Relaxed structures from a DFT study of the aqueous cleavage of the Si-O bond of SiH(SiH3)2-OH (a cluster model of silicon) by HF with H3O⁺; 3 further explicit waters, its parts already together

They can include metastable forms and fragments. Learned potentials proposed many of the starting structures.

The reactants' complex (1 F, 18 H, 5 O and 3 Si atoms, charge +1, singlet), relaxed in B3LYP-D4 in a continuum of water:
27
pbc="F F F"
Si 1.002 -2.859 -0.393
Si -0.178 -1.338 -1.749
Si -2.499 -1.614 -1.482
O 0.262 0.245 -1.375
F 1.641 -0.223 2.218
O 1.065 3.376 0.632
O 2.186 1.089 0.097
O -0.727 -0.138 2.139
O -1.172 1.753 0.279
H 0.433 -2.894 0.979
H 2.44 -2.491 -0.305
H 0.892 -4.22 -0.985
H 0.207 -1.56 -3.169
H -2.864 -1.431 -0.052
H -3.262 -0.632 -2.299
H -2.877 -2.989 -1.901
H -0.393 0.803 -0.871
H 1.51 0.699 -0.568
H 0.566 -0.21 2.189
H 1.255 3.734 1.515
H 1.244 4.103 0.013
H 1.84 2.024 0.306
H 2.066 0.554 0.945
H -1.094 -0.978 1.82
H -0.979 0.552 1.464
H -0.53 2.483 0.435
H -2.035 2.164 0.118

The products' complex (1 F, 18 H, 5 O and 3 Si atoms, charge +1, singlet), relaxed in B3LYP-D4 in a continuum of water:
27
pbc="F F F"
Si -0.948 0.382 3.03
Si 0.974 -0.087 1.752
Si 1.298 -2.373 1.291
O 2.816 -0.385 -1.829
F 2.256 0.369 2.705
O -1.041 -0.698 -0.041
O -2.323 1.666 -0.5
O -0.621 1.888 -2.662
O 0.271 -0.465 -2.265
H -1.866 -0.785 3.043
H -0.554 0.687 4.432
H -1.679 1.557 2.485
H 1.12 0.788 0.566
H 2.455 -2.89 2.072
H 1.559 -2.61 -0.151
H 0.088 -3.141 1.684
H 3.032 0.226 -1.105
H -0.209 -0.682 -1.394
H 3.309 -0.048 -2.596
H -1.605 0.108 -0.158
H -1.655 -1.439 0.081
H -3.277 1.653 -0.677
H -2.213 2.272 0.252
H -1.119 2.01 -3.486
H -1.289 1.935 -1.936
H 1.276 -0.422 -2.083
H -0.054 0.486 -2.508

An intermediate (1 F, 18 H, 5 O and 3 Si atoms, charge +1, singlet), relaxed in B3LYP-D4 in a continuum of water:
27
pbc="F F F"
Si 1.77 -0.765 -1.079
Si 0.345 -1.204 0.733
Si 1.276 -2.266 2.605
O 1.619 0.627 1.718
F -0.67 -2.411 0.087
O -2.776 0.737 -0.897
O 0.509 2.915 0.809
O -0.878 2.321 -1.583
O -2.405 -1.541 -1.849
H 1.547 -1.742 -2.18
H 3.189 -0.863 -0.647
H 1.544 0.601 -1.62
H -0.675 -0.173 1.021
H 0.998 -3.728 2.579
H 2.75 -2.073 2.623
H 0.711 -1.707 3.861
H 2.584 0.673 1.643
H -3.229 -2.051 -1.909
H -1.217 3.105 -2.046
H -2.011 1.357 -1.193
H -2.728 0.663 0.074
H -0.249 1.909 -2.2
H 0.05 2.75 -0.044
H 1.141 3.625 0.621
H 1.274 1.496 1.381
H -1.838 -2.021 -1.208
H -2.63 -0.234 -1.301
